Crystal record: Sr3GaO (Pm-3m)

Sr3GaO was built from Ca3GaO (Pm-3m; itself a constructed crystal) by replacing Ca by Sr.

How was it computed?
Structure relaxed by r2SCAN in our DFT code. Relaxed separately: the hybrid HSE06 (our DFT code).

Computing times, on virtual CPUs of a shared AMD EPYC server
Method | k-points | One run
r2SCAN (our DFT code) | 7×7×7 | 18 s on 1 CPU
OFR2 (VASP) | 7×7×7 | not given
TPSS (VASP) | 7×7×7 | not given
HSE06 (our DFT code) | 6×6×6 | 35 s on 2 CPUs
One run is the wall time to compute the 5-atom cell from scratch, at fixed geometry with those k-points, plus any analysis of its bands, orbitals and charges, which differs between methods.

A machine-learned potential finds that this structure, once disturbed, distorts and gains at least 6 meV per atom. The plasma energy is the unscreened one, from the bands' slopes on the Fermi surface, which was sampled on a fine grid of its own, and not on the k-mesh. It is not the plasmon's energy, which is shifted by transitions between bands. Among metals that have been measured, Drude fits to optical data mostly come within 10% of such values for simple and noble metals. They are up to about 40% lower for transition metals and their compounds, and lower still for strongly correlated ones. The product ρλ of resistivity and mean free path follows from the Fermi surface alone, which was sampled on a fine grid of its own, and not on the k-mesh. It assumes one mean free path λ for all electrons, and gives neither ρ nor λ by itself. The smaller it is, the less resistivity a thin film's or wire's surfaces add. As a guide to real films it is rough: among metals that have been measured, fits to resistivity against thickness match it for some, and are larger for most, at times tenfold. HSE06 tends to make a metal's bands too wide and its moments too large, so a GGA is often nearer to measurement.

What does the calculation predict?
Formation energy (eV/atom): r2SCAN gives −1.369, HSE06 gives −1.241
Volume per atom (Å³): r2SCAN gives 26.87, HSE06 gives 27.15
Drude plasma energy (mean over directions), in eV: r2SCAN gives 2.98
Resistivity times mean free path, ρλ (mean over directions), in 10⁻¹⁶ Ω m²: r2SCAN gives 21.8

It has no band gap in r2SCAN, and the states at the Fermi level are mainly Ga p. It has none in HSE06 either. The hybrid M06-SX in the program VASP has no result, as it failed a test of convergence.

What is known of its stability?
At 0 K, PBEsol in our DFT code finds no imaginary vibration at the zone centre, though the machine-learned potential MACE-MPA-0 finds it unstable, with imaginary vibration in a supercell of 40 atoms (down to 52i cm⁻¹).

Where are the atoms?
data_Sr3GaO
_symmetry_space_group_name_H-M 'Pm-3m'
_symmetry_Int_Tables_number 221
_cell_length_a 5.121
_cell_length_b 5.121
_cell_length_c 5.121
_cell_angle_alpha 90
_cell_angle_beta 90
_cell_angle_gamma 90
loop_
_atom_site_label
_atom_site_fract_x
_atom_site_fract_y
_atom_site_fract_z
O1 0.5 0.5 0.5
Sr1 0 0.5 0.5
Ga1 0 0 0